Relaxed structures: P4/mmm TiAlN2(001) [rock salt (100)] on Fm-3m Mg2Sn(111)

12 cells of TiAlN2(001) on 5 of Mg2Sn(111), with [110] along [1-21]; the film is strained by −0.2% and −4.0% in the plane and +2.0% along its normal. The learned potential PET-MAD placed the film on the substrate, for up to three pairs of terminations. DFT then relaxed up to 6 Å on each side of the interface, with the rest of the substrate held and the rest of the film rigid, and the same atoms of each slab alone.

The interface (36 Al, 60 Mg, 72 N, 30 Sn and 36 Ti atoms), relaxed in r2SCAN+rVV10:
234
Lattice="0 8.2516 0 -11.9102 -4.1258 0 0 0 48" pbc="T T F"
Mg -9.526 -0.001 6.942
Mg -4.762 -0.001 6.942
Mg -11.908 4.125 6.942
Mg -7.144 4.125 6.942
Mg -2.38 4.125 6.942
Sn -9.528 -2.752 7.592
Sn -7.146 1.374 7.592
Sn -2.382 1.374 7.592
Sn -4.764 5.5 7.592
Sn 0 5.5 7.592
Mg -11.907 -1.377 8.68
Mg -7.143 -1.377 8.68
Mg -9.525 2.749 8.68
Mg -4.761 2.749 8.68
Mg -2.379 6.875 8.68
Mg -9.525 -2.752 10.564
Mg -11.907 1.374 10.564
Mg -7.143 1.374 10.564
Mg -2.379 1.374 10.564
Mg -4.761 5.5 10.564
Sn -7.146 -1.375 11.57
Sn -9.528 2.75 11.57
Sn -4.764 2.751 11.57
Sn 0 2.751 11.57
Sn -2.382 6.876 11.57
Mg -9.528 0 12.543
Mg -4.764 0 12.543
Mg 0 0 12.543
Mg -7.146 4.126 12.543
Mg -2.382 4.126 12.543
Mg -7.146 -1.375 14.488
Mg -9.528 2.75 14.488
Mg -4.764 2.751 14.488
Mg 0 2.751 14.488
Mg -2.382 6.876 14.488
Sn -9.528 0 15.46
Sn -4.764 0 15.46
Sn 0 0 15.46
Sn -7.146 4.126 15.46
Sn -2.382 4.126 15.46
Mg -9.528 -2.751 16.432
Mg -7.146 1.375 16.432
Mg -2.382 1.375 16.432
Mg -4.764 5.501 16.432
Mg 0 5.501 16.432
Mg -9.528 0 18.377
Mg -4.764 0 18.377
Mg 0 0 18.377
Mg -7.146 4.126 18.377
Mg -2.382 4.126 18.377
Sn -9.528 -2.751 19.35
Sn -7.146 1.375 19.35
Sn -2.382 1.375 19.35
Sn -4.764 5.501 19.35
Sn 0 5.501 19.35
Mg -7.146 -1.375 20.322
Mg -9.528 2.75 20.322
Mg -4.764 2.751 20.322
Mg 0 2.751 20.322
Mg -2.382 6.876 20.322
Mg -9.528 -2.751 22.267
Mg -7.146 1.375 22.267
Mg -2.382 1.375 22.267
Mg -4.764 5.501 22.267
Mg 0 5.501 22.267
Sn -7.146 -1.375 23.24
Sn -9.528 2.75 23.24
Sn -4.764 2.751 23.24
Sn 0 2.75 23.24
Sn -2.382 6.876 23.24
Mg -0.003 0.001 24.222
Mg -7.144 4.126 24.219
Mg -9.528 -0.017 24.256
Mg -4.771 0 24.287
Mg -2.377 4.127 24.288
Mg -11.878 -1.43 26.097
Mg -7.181 -1.431 26.095
Mg -9.532 2.747 26.125
Mg -4.732 2.766 26.165
Mg -2.422 6.892 26.166
Sn -9.53 -0.054 27.236
Sn -11.845 4.112 27.193
Sn -7.215 4.11 27.184
Sn -4.669 0.018 27.334
Sn -2.485 4.147 27.337
Mg -7.101 1.333 27.555
Mg -0.05 5.458 27.56
Mg -9.525 -2.787 28.024
Mg -2.14 1.377 27.975
Mg -5.016 5.5 27.989
Ti -11.532 -2.939 30.284
N -9.52 -2.92 30.263
Ti -9.519 -0.817 30.27
Ti -5.538 -0.816 30.256
N -1.608 1.212 30.286
Ti -1.59 3.305 30.251
Ti -7.51 5.316 30.293
N -5.525 5.336 30.284
N -11.511 -0.854 30.436
N -7.529 -0.853 30.443
Ti -3.614 1.183 30.406
Ti -9.52 3.257 30.431
Ti -5.569 3.262 30.373
Ti -3.516 5.309 30.402
Ti -1.561 7.393 30.376
N -3.549 -0.869 30.497
Ti -11.493 1.199 30.456
N -9.52 1.22 30.518
Ti -7.548 1.199 30.459
N -5.564 1.217 30.507
N -11.497 3.263 30.523
N -7.544 3.264 30.527
N -3.582 3.258 30.498
N -1.567 5.342 30.507
N -11.505 -2.909 32.493
Al -9.521 -2.896 32.454
Al -11.51 -0.883 32.454
N -9.521 -0.884 32.506
Al -7.532 -0.882 32.458
N -5.552 -0.878 32.513
Al -3.57 -0.863 32.485
Al -9.521 1.18 32.528
Al -5.55 1.191 32.511
N -3.551 1.204 32.531
Al -1.577 1.223 32.467
N -1.578 3.247 32.512
Al -11.509 3.291 32.509
N -9.521 3.303 32.526
Al -7.532 3.29 32.511
N -5.551 3.292 32.52
Al -3.561 3.264 32.486
N -7.536 5.343 32.494
Al -5.552 5.348 32.468
N -3.58 5.331 32.531
Al -1.58 5.316 32.509
N -1.58 7.418 32.52
N -11.506 1.2 32.554
N -7.535 1.199 32.556
Ti -11.504 -2.914 34.645
Ti -9.52 -0.87 34.644
Ti -5.554 -0.863 34.647
Ti -11.507 1.197 34.647
Ti -7.534 1.196 34.648
Ti -3.56 1.201 34.644
Ti -9.521 3.281 34.639
Ti -5.551 3.276 34.643
Ti -1.576 3.26 34.648
Ti -7.538 5.34 34.644
Ti -3.57 5.332 34.644
Ti -1.581 7.404 34.641
N -9.52 -2.921 34.669
N -11.505 -0.858 34.67
N -7.537 -0.858 34.669
N -3.567 -0.86 34.665
N -9.521 1.205 34.659
N -5.548 1.207 34.658
N -1.578 1.206 34.673
N -11.507 3.268 34.66
N -7.535 3.269 34.66
N -3.564 3.268 34.665
N -5.553 5.331 34.674
N -1.583 5.33 34.658
N -11.506 -2.921 36.783
Al -9.521 -2.921 36.783
Al -11.506 -0.858 36.783
N -9.521 -0.858 36.783
Al -7.535 -0.858 36.783
N -5.551 -0.858 36.783
Al -3.565 -0.858 36.783
N -11.506 1.205 36.783
Al -9.521 1.205 36.783
N -7.535 1.205 36.783
Al -5.551 1.205 36.783
N -3.565 1.205 36.783
Al -1.58 1.205 36.783
Al -11.506 3.268 36.783
N -9.521 3.268 36.783
Al -7.535 3.268 36.783
N -5.551 3.268 36.783
Al -3.565 3.268 36.783
N -1.58 3.268 36.783
N -7.535 5.331 36.783
Al -5.551 5.331 36.783
N -3.565 5.331 36.783
Al -1.58 5.331 36.783
N -1.58 7.394 36.783
Ti -11.505 -2.923 38.901
N -9.52 -2.922 38.899
N -11.505 -0.859 38.899
Ti -9.52 -0.86 38.901
N -7.535 -0.859 38.899
Ti -5.55 -0.86 38.901
N -3.565 -0.859 38.899
Ti -11.505 1.203 38.901
N -9.52 1.204 38.899
Ti -7.535 1.203 38.901
N -5.55 1.204 38.899
Ti -3.565 1.203 38.901
N -1.58 1.204 38.899
N -11.505 3.267 38.899
Ti -9.52 3.266 38.901
N -7.535 3.267 38.899
Ti -5.55 3.266 38.901
N -3.565 3.267 38.899
Ti -1.58 3.266 38.901
Ti -7.535 5.329 38.901
N -5.55 5.33 38.899
Ti -3.565 5.329 38.901
N -1.58 5.33 38.899
Ti -1.58 7.392 38.901
Al -9.521 -2.919 41.013
Al -11.506 -0.856 41.013
Al -7.536 -0.856 41.013
Al -3.566 -0.856 41.013
Al -9.521 1.207 41.013
Al -5.551 1.207 41.013
Al -1.581 1.207 41.013
Al -11.506 3.27 41.013
Al -7.536 3.27 41.013
Al -3.566 3.27 41.013
Al -5.551 5.333 41.013
Al -1.581 5.333 41.013
N -11.508 -2.921 41.099
N -9.524 -0.859 41.099
N -5.553 -0.859 41.099
N -11.508 1.204 41.099
N -7.538 1.204 41.099
N -3.568 1.204 41.099
N -9.524 3.267 41.099
N -5.553 3.267 41.099
N -1.583 3.267 41.099
N -7.538 5.33 41.099
N -3.568 5.33 41.099
N -1.583 7.393 41.099

The strained slab of P4/mmm TiAlN2(001) [rock salt (100)] alone (36 Al, 72 N and 36 Ti atoms), relaxed in r2SCAN+rVV10:
144
Lattice="0 8.2516 0 -11.9102 -4.1258 0 0 0 24" pbc="T T F"
N -9.519 -2.923 6.627
N -11.504 -0.86 6.627
N -7.534 -0.86 6.627
N -3.564 -0.86 6.627
N -9.519 1.203 6.627
N -5.549 1.203 6.627
N -1.579 1.203 6.627
N -11.504 3.266 6.627
N -7.534 3.266 6.627
N -3.564 3.266 6.627
N -5.549 5.329 6.627
N -1.579 5.329 6.627
Ti -11.504 -2.923 6.685
Ti -9.519 -0.86 6.685
Ti -5.549 -0.86 6.685
Ti -11.504 1.203 6.685
Ti -7.534 1.203 6.685
Ti -3.564 1.203 6.685
Ti -9.519 3.266 6.685
Ti -5.549 3.266 6.685
Ti -1.579 3.266 6.685
Ti -7.534 5.329 6.685
Ti -3.564 5.329 6.685
Ti -1.579 7.392 6.685
N -11.504 -2.923 8.747
N -9.52 -0.86 8.747
N -5.55 -0.86 8.747
N -11.504 1.203 8.747
N -7.534 1.203 8.747
N -3.563 1.203 8.747
N -9.52 3.266 8.747
N -5.549 3.266 8.747
N -1.579 3.266 8.747
N -7.534 5.329 8.747
N -3.564 5.329 8.747
N -1.579 7.392 8.747
Al -9.519 -2.923 8.754
Al -11.504 -0.86 8.754
Al -7.534 -0.86 8.754
Al -3.564 -0.86 8.754
Al -9.519 1.203 8.754
Al -5.549 1.203 8.754
Al -1.579 1.203 8.754
Al -11.504 3.266 8.754
Al -7.534 3.266 8.754
Al -3.564 3.266 8.754
Al -5.549 5.329 8.754
Al -1.579 5.329 8.754
Ti -11.504 -2.923 10.881
N -9.519 -2.922 10.877
N -11.504 -0.86 10.877
Ti -9.519 -0.86 10.881
N -7.534 -0.86 10.877
Ti -5.549 -0.86 10.881
N -3.564 -0.86 10.877
Ti -11.504 1.203 10.881
N -9.519 1.203 10.877
Ti -7.534 1.203 10.881
N -5.549 1.203 10.877
Ti -3.564 1.203 10.881
N -1.579 1.203 10.877
N -11.504 3.266 10.877
Ti -9.519 3.266 10.881
N -7.534 3.266 10.877
Ti -5.549 3.266 10.881
N -3.564 3.266 10.877
Ti -1.579 3.266 10.881
Ti -7.534 5.329 10.881
N -5.549 5.329 10.877
Ti -3.564 5.329 10.881
N -1.579 5.329 10.877
Ti -1.579 7.392 10.881
N -11.504 -2.923 13.009
Al -9.519 -2.923 13.009
Al -11.504 -0.86 13.009
N -9.519 -0.86 13.009
Al -7.534 -0.86 13.009
N -5.549 -0.86 13.009
Al -3.564 -0.86 13.009
N -11.504 1.203 13.009
Al -9.519 1.203 13.009
N -7.534 1.203 13.009
Al -5.549 1.203 13.009
N -3.564 1.203 13.009
Al -1.579 1.203 13.009
Al -11.504 3.266 13.009
N -9.519 3.266 13.009
Al -7.534 3.266 13.009
N -5.549 3.266 13.009
Al -3.564 3.266 13.009
N -1.579 3.266 13.009
N -7.534 5.329 13.009
Al -5.549 5.329 13.009
N -3.564 5.329 13.009
Al -1.579 5.329 13.009
N -1.579 7.392 13.009
Ti -11.503 -2.925 15.128
N -9.518 -2.924 15.126
N -11.503 -0.861 15.126
Ti -9.518 -0.862 15.128
N -7.533 -0.861 15.126
Ti -5.548 -0.862 15.128
N -3.563 -0.861 15.126
Ti -11.503 1.201 15.128
N -9.518 1.202 15.126
Ti -7.533 1.201 15.128
N -5.548 1.202 15.126
Ti -3.563 1.201 15.128
N -1.578 1.202 15.126
N -11.503 3.265 15.126
Ti -9.518 3.264 15.128
N -7.533 3.265 15.126
Ti -5.548 3.264 15.128
N -3.563 3.265 15.126
Ti -1.578 3.264 15.128
Ti -7.533 5.327 15.128
N -5.548 5.328 15.126
Ti -3.563 5.327 15.128
N -1.578 5.328 15.126
Ti -1.578 7.39 15.128
Al -9.519 -2.921 17.239
Al -11.504 -0.858 17.239
Al -7.534 -0.858 17.239
Al -3.564 -0.858 17.239
Al -9.519 1.205 17.239
Al -5.549 1.205 17.239
Al -1.579 1.205 17.239
Al -11.504 3.268 17.239
Al -7.534 3.268 17.239
Al -3.564 3.268 17.239
Al -5.549 5.331 17.239
Al -1.579 5.331 17.239
N -11.507 -2.923 17.325
N -9.522 -0.86 17.325
N -5.552 -0.86 17.325
N -11.507 1.203 17.325
N -7.537 1.203 17.325
N -3.567 1.203 17.325
N -9.522 3.265 17.325
N -5.552 3.265 17.325
N -1.582 3.265 17.325
N -7.537 5.328 17.325
N -3.567 5.328 17.325
N -1.582 7.391 17.325

The interface (36 Al, 60 Mg, 72 N, 30 Sn and 36 Ti atoms), relaxed in r2SCAN+rVV10:
234
Lattice="0 8.2516 0 -11.9102 -4.1258 0 0 0 48" pbc="T T F"
Mg -9.526 -0.001 6.913
Mg -4.762 -0.001 6.913
Mg -11.908 4.125 6.913
Mg -7.144 4.125 6.913
Mg -2.38 4.125 6.913
Sn -9.528 -2.752 7.564
Sn -7.146 1.374 7.564
Sn -2.382 1.374 7.564
Sn -4.764 5.5 7.564
Sn 0 5.5 7.564
Mg -11.907 -1.377 8.652
Mg -7.143 -1.377 8.652
Mg -9.525 2.749 8.652
Mg -4.761 2.749 8.652
Mg -2.379 6.875 8.652
Mg -9.525 -2.752 10.536
Mg -11.907 1.374 10.536
Mg -7.143 1.374 10.536
Mg -2.379 1.374 10.536
Mg -4.761 5.5 10.536
Sn -7.146 -1.375 11.542
Sn -9.528 2.75 11.542
Sn -4.764 2.751 11.542
Sn 0 2.751 11.542
Sn -2.382 6.876 11.542
Mg -9.528 0 12.514
Mg -4.764 0 12.514
Mg 0 0 12.514
Mg -7.146 4.126 12.514
Mg -2.382 4.126 12.514
Mg -7.146 -1.375 14.459
Mg -9.528 2.75 14.459
Mg -4.764 2.751 14.459
Mg 0 2.751 14.459
Mg -2.382 6.876 14.459
Sn -9.528 0 15.432
Sn -4.764 0 15.432
Sn 0 0 15.432
Sn -7.146 4.126 15.432
Sn -2.382 4.126 15.432
Mg -9.528 -2.751 16.404
Mg -7.146 1.375 16.404
Mg -2.382 1.375 16.404
Mg -4.764 5.501 16.404
Mg 0 5.501 16.404
Mg -9.528 0 18.349
Mg -4.764 0 18.349
Mg 0 0 18.349
Mg -7.146 4.126 18.349
Mg -2.382 4.126 18.349
Sn -9.528 -2.751 19.322
Sn -7.146 1.375 19.322
Sn -2.382 1.375 19.322
Sn -4.764 5.501 19.322
Sn 0 5.501 19.322
Mg -7.146 -1.375 20.294
Mg -9.528 2.75 20.294
Mg -4.764 2.751 20.294
Mg 0 2.751 20.294
Mg -2.382 6.876 20.294
Mg -9.528 -2.751 22.239
Mg -7.146 1.375 22.239
Mg -2.382 1.375 22.239
Mg -4.764 5.501 22.239
Mg 0 5.501 22.239
Sn -7.146 -1.375 23.211
Sn -9.528 2.75 23.211
Sn -4.764 2.751 23.211
Sn 0 2.75 23.211
Sn -2.382 6.876 23.211
Mg -9.527 -0.012 24.171
Mg -4.78 -0.002 24.229
Mg -7.138 4.12 24.177
Mg -2.365 4.124 24.229
Mg -0.007 8.246 24.177
Mg -7.139 -1.426 26.061
Mg -0.004 2.702 26.061
Mg -9.527 2.793 26.098
Mg -4.721 2.779 26.153
Mg -2.422 6.905 26.153
Sn -9.527 -0.046 27.132
Sn -11.864 4.123 27.093
Sn -7.183 4.122 27.091
Sn -4.71 0.011 27.239
Sn -2.432 4.134 27.237
Mg -7.111 1.351 27.597
Mg -0.035 5.479 27.609
Mg -9.519 -2.757 28.072
Mg -2.123 1.403 28.106
Mg -5.009 5.529 28.106
Al -9.517 -0.321 30.017
Al -5.518 -0.386 30.138
Al -1.606 3.736 30.145
N -9.516 -2.613 30.246
N -1.622 1.561 30.293
N -5.5 5.684 30.292
N -11.51 -0.463 30.414
N -7.523 -0.461 30.412
Al -11.516 -2.546 30.501
Al -7.516 -2.546 30.5
N -3.562 -0.476 30.533
N -9.515 1.62 30.5
N -5.548 1.609 30.498
N -3.562 3.647 30.533
N -1.573 5.735 30.495
Al -1.573 -0.512 30.554
Al -11.499 1.616 30.639
Al -7.532 1.616 30.639
Al -3.591 1.602 30.642
N -11.508 3.639 30.557
Al -9.516 3.605 30.579
N -7.526 3.638 30.557
Al -5.55 3.613 30.556
Al -3.532 5.728 30.642
N -11.5 -2.536 32.565
Ti -9.517 -2.49 32.615
N -7.533 -2.536 32.563
Ti -11.5 -0.495 32.583
Ti -7.532 -0.493 32.582
Ti -1.572 1.622 32.645
Ti -5.553 5.75 32.646
Ti -3.586 -0.468 32.651
N -1.583 -0.473 32.673
Ti -9.515 1.536 32.672
N -11.499 1.595 32.665
N -7.534 1.595 32.666
Ti -5.55 1.553 32.674
N -3.559 1.59 32.66
Ti -3.537 3.648 32.653
Ti -11.505 3.684 32.66
N -9.516 3.653 32.67
Ti -7.528 3.682 32.66
N -5.539 3.655 32.674
N -1.566 3.654 32.749
N -3.563 5.715 32.658
Ti -1.569 5.679 32.675
N -9.517 -0.472 32.751
N -5.557 -0.473 32.751
Al -11.498 -2.527 34.8
N -9.516 -2.543 34.785
Al -7.535 -2.527 34.801
N -11.499 -0.483 34.804
Al -9.516 -0.48 34.774
N -7.534 -0.483 34.804
Al -5.554 -0.476 34.784
N -3.558 -0.473 34.813
Al -1.576 -0.47 34.773
Al -11.499 1.581 34.782
N -9.516 1.598 34.812
Al -7.533 1.581 34.781
N -5.548 1.596 34.815
Al -3.56 1.59 34.79
N -1.57 1.584 34.796
Al -1.568 3.649 34.784
N -11.501 3.662 34.808
Al -9.516 3.658 34.767
N -7.532 3.663 34.807
Al -5.546 3.655 34.773
N -3.564 3.652 34.814
N -5.552 5.71 34.795
Al -3.562 5.716 34.788
N -1.574 5.722 34.815
N -11.501 -2.536 36.934
Ti -9.516 -2.536 36.934
N -7.531 -2.536 36.934
Ti -11.501 -0.473 36.934
N -9.516 -0.473 36.934
Ti -7.531 -0.473 36.934
N -5.546 -0.473 36.934
Ti -3.561 -0.473 36.934
N -1.576 -0.473 36.934
N -11.501 1.59 36.934
Ti -9.516 1.59 36.934
N -7.531 1.59 36.934
Ti -5.546 1.59 36.934
N -3.561 1.59 36.934
Ti -1.576 1.59 36.934
Ti -11.501 3.653 36.934
N -9.516 3.653 36.934
Ti -7.531 3.653 36.934
N -5.546 3.653 36.934
Ti -3.561 3.653 36.934
N -1.576 3.653 36.934
Ti -5.546 5.716 36.934
N -3.561 5.716 36.934
Ti -1.576 5.716 36.934
Al -11.501 -2.535 39.043
N -9.517 -2.535 39.044
Al -7.531 -2.535 39.043
N -11.502 -0.472 39.044
Al -9.516 -0.472 39.043
N -7.532 -0.472 39.044
Al -5.546 -0.472 39.043
N -3.562 -0.472 39.044
Al -1.576 -0.472 39.043
Al -11.501 1.591 39.043
N -9.517 1.59 39.044
Al -7.531 1.591 39.043
N -5.547 1.59 39.044
Al -3.561 1.591 39.043
N -1.577 1.59 39.044
N -11.502 3.653 39.044
Al -9.516 3.654 39.043
N -7.532 3.653 39.044
Al -5.546 3.654 39.043
N -3.562 3.653 39.044
Al -1.576 3.654 39.043
N -5.547 5.716 39.044
Al -3.561 5.717 39.043
N -1.577 5.716 39.044
N -11.502 -2.536 41.148
Ti -9.518 -2.537 41.08
N -7.532 -2.536 41.148
Ti -11.503 -0.474 41.08
N -9.517 -0.473 41.148
Ti -7.533 -0.474 41.08
N -5.547 -0.473 41.148
Ti -3.563 -0.474 41.08
N -1.577 -0.473 41.148
N -11.502 1.59 41.148
Ti -9.518 1.589 41.08
N -7.532 1.59 41.148
Ti -5.548 1.589 41.08
N -3.562 1.59 41.148
Ti -1.578 1.589 41.08
Ti -11.503 3.652 41.08
N -9.517 3.653 41.148
Ti -7.533 3.652 41.08
N -5.547 3.653 41.148
Ti -3.563 3.652 41.08
N -1.577 3.653 41.148
Ti -5.548 5.715 41.08
N -3.562 5.716 41.148
Ti -1.578 5.715 41.08

The strained slab of P4/mmm TiAlN2(001) [rock salt (100)] alone (36 Al, 72 N and 36 Ti atoms), relaxed in r2SCAN+rVV10:
144
Lattice="0 8.2516 0 -11.9102 -4.1258 0 0 0 24" pbc="T T F"
N -9.514 -2.544 6.637
N -11.498 -0.482 6.637
N -7.529 -0.482 6.637
N -3.559 -0.482 6.637
N -9.514 1.582 6.637
N -5.544 1.581 6.637
N -1.574 1.581 6.637
N -11.499 3.644 6.637
N -7.529 3.644 6.637
N -3.558 3.644 6.637
N -5.543 5.707 6.637
N -1.574 5.707 6.637
Al -11.499 -2.545 6.739
Al -7.529 -2.545 6.739
Al -9.514 -0.481 6.739
Al -5.544 -0.482 6.739
Al -1.574 -0.481 6.739
Al -11.499 1.581 6.739
Al -7.529 1.581 6.739
Al -3.559 1.581 6.739
Al -9.514 3.645 6.739
Al -5.544 3.644 6.739
Al -1.573 3.644 6.739
Al -3.558 5.707 6.739
N -11.499 -2.544 8.832
Ti -9.514 -2.544 8.833
N -7.529 -2.545 8.832
Ti -11.499 -0.482 8.833
N -9.514 -0.482 8.832
Ti -7.529 -0.482 8.833
N -5.544 -0.482 8.832
Ti -3.559 -0.482 8.833
N -1.574 -0.482 8.832
N -11.499 1.581 8.832
Ti -9.514 1.581 8.833
N -7.529 1.581 8.832
Ti -5.544 1.581 8.833
N -3.559 1.581 8.832
Ti -1.574 1.581 8.833
Ti -11.499 3.644 8.833
N -9.514 3.644 8.832
Ti -7.529 3.644 8.833
N -5.544 3.644 8.832
Ti -3.559 3.644 8.833
N -1.574 3.644 8.832
Ti -5.544 5.707 8.833
N -3.559 5.707 8.832
Ti -1.574 5.707 8.833
Al -11.499 -2.545 10.96
N -9.514 -2.545 10.979
Al -7.529 -2.545 10.96
N -11.499 -0.482 10.979
Al -9.514 -0.482 10.96
N -7.529 -0.482 10.979
Al -5.543 -0.482 10.96
N -3.558 -0.482 10.979
Al -1.574 -0.482 10.96
Al -11.499 1.581 10.96
N -9.514 1.581 10.979
Al -7.529 1.581 10.96
N -5.543 1.581 10.979
Al -3.558 1.581 10.96
N -1.573 1.581 10.979
N -11.499 3.644 10.979
Al -9.514 3.644 10.96
N -7.529 3.644 10.979
Al -5.543 3.644 10.96
N -3.558 3.644 10.979
Al -1.574 3.644 10.96
N -5.543 5.707 10.979
Al -3.558 5.707 10.96
N -1.574 5.707 10.979
N -11.498 -2.545 13.106
Ti -9.514 -2.545 13.106
N -7.529 -2.545 13.106
Ti -11.498 -0.482 13.106
N -9.514 -0.482 13.106
Ti -7.529 -0.482 13.106
N -5.543 -0.482 13.106
Ti -3.558 -0.482 13.106
N -1.573 -0.482 13.106
N -11.498 1.581 13.106
Ti -9.514 1.581 13.106
N -7.529 1.581 13.106
Ti -5.543 1.581 13.106
N -3.558 1.581 13.106
Ti -1.573 1.581 13.106
Ti -11.498 3.644 13.106
N -9.514 3.644 13.106
Ti -7.529 3.644 13.106
N -5.543 3.644 13.106
Ti -3.558 3.644 13.106
N -1.573 3.644 13.106
Ti -5.543 5.707 13.106
N -3.558 5.707 13.106
Ti -1.573 5.707 13.106
Al -11.499 -2.544 15.215
N -9.514 -2.544 15.216
Al -7.529 -2.544 15.215
N -11.5 -0.481 15.216
Al -9.514 -0.481 15.215
N -7.529 -0.481 15.216
Al -5.544 -0.481 15.215
N -3.559 -0.481 15.216
Al -1.574 -0.481 15.215
Al -11.499 1.582 15.215
N -9.514 1.582 15.216
Al -7.529 1.582 15.215
N -5.545 1.582 15.216
Al -3.559 1.582 15.215
N -1.574 1.582 15.216
N -11.5 3.645 15.216
Al -9.514 3.645 15.215
N -7.529 3.645 15.216
Al -5.544 3.645 15.215
N -3.559 3.645 15.216
Al -1.574 3.645 15.215
N -5.545 5.708 15.216
Al -3.559 5.708 15.215
N -1.574 5.708 15.216
N -11.499 -2.545 17.32
Ti -9.515 -2.545 17.252
N -7.529 -2.545 17.32
Ti -11.5 -0.482 17.252
N -9.514 -0.482 17.32
Ti -7.53 -0.482 17.252
N -5.544 -0.482 17.32
Ti -3.56 -0.483 17.252
N -1.574 -0.482 17.32
N -11.499 1.581 17.32
Ti -9.515 1.58 17.252
N -7.529 1.581 17.32
Ti -5.545 1.58 17.252
N -3.559 1.581 17.32
Ti -1.575 1.58 17.252
Ti -11.5 3.643 17.252
N -9.514 3.644 17.32
Ti -7.53 3.643 17.252
N -5.544 3.644 17.32
Ti -3.56 3.643 17.252
N -1.574 3.644 17.32
Ti -5.545 5.706 17.252
N -3.559 5.707 17.32
Ti -1.575 5.706 17.252
